Relaxed structures: Fm-3m MgO(100) on F-43m InAs(100)

4 cells of MgO(100) on 2 of InAs(100), with [01-1] along [001]; the film is strained by +2.9% and +2.9% in the plane and −1.3% along its normal. The learned potential PET-MAD placed the film on the substrate, for up to three pairs of terminations. DFT then relaxed up to 6 Å on each side of the interface, with the rest of the substrate held and the rest of the film rigid, and the same atoms of each slab alone.

The interface (16 As, 16 In, 36 Mg and 36 O atoms), relaxed in r2SCAN+rVV10:
104
Lattice="4.3047 4.3047 0 -4.3047 4.3047 0 0 0 56" pbc="T T F"
In -4.298 4.301 7.484
As -1.806 4.308 7.609
As 1.816 4.307 7.609
In -2.152 2.154 9.208
In 2.153 2.156 9.21
As 0 2.145 10.744
As 0 6.464 10.746
In 0 0 12.254
In 0 4.305 12.254
As -2.152 4.305 13.776
As 2.152 4.305 13.776
In -2.152 2.152 15.298
In 2.152 2.152 15.298
As 0 2.152 16.82
As 0 6.457 16.82
In 0 0 18.342
In 0 4.305 18.342
As -2.152 4.305 19.864
As 2.152 4.305 19.864
In -2.152 2.152 21.386
In 2.152 2.152 21.386
As 0 2.152 22.908
As 0 6.457 22.908
In 0 0 24.43
In 0 4.305 24.43
As -2.144 4.308 25.939
As 2.143 4.308 25.939
In -2.154 2.155 27.468
In 2.15 2.156 27.468
As -0.002 1.835 29.04
As -0.002 6.784 29.039
In -0.004 4.31 29.561
O -0.007 4.313 31.827
Mg -0.007 2.094 31.968
O -2.159 2.161 32.027
O 2.146 2.162 32.027
Mg -0.007 6.533 31.966
O -0.007 0.009 32.089
Mg -2.235 4.314 32.061
Mg 2.222 4.314 32.062
Mg -0.007 0.009 34.111
Mg -2.159 2.162 34.079
O -0.007 2.183 34.078
Mg 2.146 2.162 34.079
O -2.138 4.314 34.092
Mg -0.007 4.314 34.089
O 2.124 4.314 34.092
O -0.007 6.444 34.078
O -0.007 0.009 36.152
O -2.159 2.162 36.154
Mg -0.007 2.168 36.153
O 2.145 2.162 36.154
Mg -2.153 4.314 36.16
O -0.007 4.314 36.16
Mg 2.139 4.314 36.16
Mg -0.007 6.46 36.153
Mg -0.007 0.009 38.224
Mg -2.159 2.162 38.224
O -0.007 2.162 38.224
Mg 2.145 2.162 38.224
O -2.159 4.314 38.224
Mg -0.007 4.314 38.224
O 2.145 4.314 38.224
O -0.007 6.466 38.224
O -0.007 0.009 40.289
O -2.159 2.162 40.289
Mg -0.007 2.162 40.289
O 2.145 2.162 40.289
Mg -2.159 4.314 40.289
O -0.007 4.314 40.289
Mg 2.145 4.314 40.289
Mg -0.007 6.466 40.289
Mg -0.007 0.009 42.354
Mg -2.159 2.162 42.354
O -0.007 2.162 42.354
Mg 2.145 2.162 42.354
O -2.159 4.314 42.354
Mg -0.007 4.314 42.354
O 2.145 4.314 42.354
O -0.007 6.466 42.354
Mg -0.01 2.16 44.422
O 2.144 2.16 44.407
Mg -2.162 4.313 44.422
O -0.009 4.312 44.407
Mg 2.143 4.313 44.422
O 4.296 4.312 44.407
Mg -0.01 6.465 44.422
O 2.144 6.465 44.407
Mg -0.007 0.008 46.488
Mg -2.159 2.16 46.488
O -0.009 2.159 46.471
Mg 2.146 2.16 46.488
O -2.162 4.312 46.471
Mg -0.007 4.313 46.488
O 2.143 4.312 46.471
O -0.009 6.464 46.471
Mg -0.007 2.159 48.545
Mg -2.159 4.311 48.545
Mg 2.145 4.311 48.545
Mg -0.007 6.463 48.545
O 2.145 2.159 48.568
O -0.008 4.311 48.568
O 4.297 4.311 48.568
O 2.145 6.463 48.568

The strained slab of Fm-3m MgO(100) alone (36 Mg and 36 O atoms), relaxed in r2SCAN+rVV10:
72
Lattice="4.3047 4.3047 0 -4.3047 4.3047 0 0 0 30.24" pbc="T T F"
O -0.008 0.015 6.827
O -2.16 2.167 6.827
O 2.144 2.167 6.827
O -0.008 4.319 6.827
Mg -0.008 2.167 6.871
Mg -2.16 4.319 6.871
Mg 2.144 4.319 6.871
Mg -0.008 6.471 6.871
Mg -0.008 0.015 8.915
Mg -2.16 2.167 8.915
O -0.008 2.167 8.923
Mg 2.144 2.167 8.915
O -2.16 4.319 8.923
Mg -0.008 4.319 8.915
O 2.144 4.319 8.923
O -0.008 6.471 8.923
O -0.008 0.015 10.987
O -2.16 2.167 10.987
Mg -0.008 2.167 10.988
O 2.144 2.167 10.987
Mg -2.16 4.319 10.988
O -0.008 4.319 10.987
Mg 2.144 4.319 10.988
Mg -0.008 6.472 10.988
Mg -0.008 0.015 13.055
Mg -2.16 2.167 13.055
O -0.008 2.167 13.055
Mg 2.144 2.167 13.055
O -2.16 4.319 13.055
Mg -0.008 4.319 13.055
O 2.144 4.319 13.055
O -0.008 6.472 13.055
O -0.008 0.015 15.12
O -2.16 2.167 15.12
Mg -0.008 2.167 15.12
O 2.144 2.167 15.12
Mg -2.16 4.319 15.12
O -0.008 4.319 15.12
Mg 2.144 4.319 15.12
Mg -0.008 6.472 15.12
Mg -0.008 0.015 17.185
Mg -2.16 2.167 17.185
O -0.008 2.167 17.185
Mg 2.144 2.167 17.185
O -2.16 4.319 17.185
Mg -0.008 4.319 17.185
O 2.144 4.319 17.185
O -0.008 6.472 17.185
O -0.009 0.013 19.238
O -2.162 2.165 19.238
O 2.143 2.165 19.238
O -0.009 4.318 19.238
Mg -0.01 2.166 19.253
Mg -2.163 4.318 19.253
Mg 2.142 4.318 19.253
Mg -0.01 6.47 19.253
Mg -0.008 0.014 21.32
Mg -2.16 2.166 21.32
O -0.01 2.165 21.302
Mg 2.145 2.166 21.32
O -2.162 4.317 21.302
Mg -0.008 4.318 21.32
O 2.142 4.317 21.302
O -0.01 6.469 21.302
O -0.009 0.012 23.4
O -2.161 2.164 23.4
Mg -0.008 2.164 23.377
O 2.144 2.164 23.4
Mg -2.16 4.316 23.377
O -0.008 4.316 23.4
Mg 2.145 4.316 23.377
Mg -0.008 6.469 23.377

The interface (16 As, 16 In, 36 Mg and 36 O atoms), relaxed in r2SCAN+rVV10:
104
Lattice="4.3047 4.3047 0 -4.3047 4.3047 0 0 0 57.6" pbc="T T F"
As 2.148 4.309 6.651
In 2.151 2.656 8.567
In 2.152 5.948 8.581
As 0.004 2.158 10.021
As -0.005 6.462 10.02
In -4.281 4.311 11.569
In -0.024 4.31 11.568
As -2.152 4.305 13.081
As 2.152 4.305 13.081
In -2.152 2.152 14.603
In 2.152 2.152 14.603
As 0 2.152 16.124
As 0 6.457 16.124
In 0 0 17.646
In 0 4.305 17.646
As -2.152 4.305 19.168
As 2.152 4.305 19.168
In -2.152 2.152 20.69
In 2.152 2.152 20.69
As 0 2.152 22.212
As 0 6.457 22.212
In 0 0 23.734
In 0 4.305 23.734
As -2.152 4.305 25.256
As 2.152 4.305 25.256
In 2.158 2.164 26.759
In 2.155 6.432 26.817
As 0.047 2.216 28.333
As -0.037 6.529 28.338
In -3.753 4.396 29.801
In -0.53 4.391 29.788
As -2.134 3.61 31.61
Mg -2.04 4.868 34.342
O 0.1 0.545 34.36
O -2.039 2.685 34.36
Mg 0.12 2.697 34.398
O 2.265 2.704 34.352
O 0.124 4.849 34.356
Mg 2.265 4.843 34.4
Mg 0.106 7.002 34.398
Mg 0.116 0.544 36.438
Mg -2.039 2.701 36.445
Mg 2.265 2.693 36.441
O -2.039 4.849 36.438
Mg 0.11 4.848 36.438
O 0.113 2.697 36.45
O 2.265 4.849 36.455
O 0.114 7.001 36.45
O 0.115 0.543 38.514
O -2.039 2.697 38.515
Mg 0.114 2.696 38.514
O 2.266 2.694 38.514
Mg -2.039 4.849 38.512
O 0.112 4.848 38.514
Mg 2.265 4.848 38.513
Mg 0.113 7 38.514
Mg 0.113 0.543 40.582
Mg -2.039 2.696 40.582
O 0.113 2.696 40.582
Mg 2.265 2.696 40.582
O -2.039 4.848 40.582
Mg 0.113 4.848 40.582
O 2.265 4.848 40.582
O 0.113 7 40.582
O 0.113 0.543 42.647
O -2.039 2.696 42.647
Mg 0.113 2.696 42.647
O 2.265 2.696 42.647
Mg -2.039 4.848 42.647
O 0.113 4.848 42.647
Mg 2.265 4.848 42.647
Mg 0.113 7 42.647
Mg 0.113 0.543 44.712
Mg -2.039 2.696 44.712
O 0.113 2.696 44.712
Mg 2.265 2.696 44.712
O -2.039 4.848 44.712
Mg 0.113 4.848 44.712
O 2.265 4.848 44.712
O 0.113 7 44.712
O 0.112 0.542 46.765
O -2.041 2.694 46.765
Mg 0.111 2.694 46.78
O 2.264 2.694 46.765
Mg -2.042 4.847 46.78
O 0.112 4.846 46.765
Mg 2.263 4.847 46.78
Mg 0.111 6.999 46.78
Mg 0.113 0.542 48.847
Mg -2.039 2.695 48.847
O 0.111 2.693 48.829
Mg 2.266 2.695 48.847
O -2.041 4.846 48.829
Mg 0.114 4.847 48.847
O 2.263 4.846 48.829
O 0.111 6.998 48.829
O 0.112 0.54 50.926
O -2.04 2.693 50.926
Mg 0.113 2.693 50.903
O 2.265 2.693 50.926
Mg -2.039 4.845 50.903
O 0.112 4.845 50.926
Mg 2.266 4.845 50.903
Mg 0.113 6.997 50.903
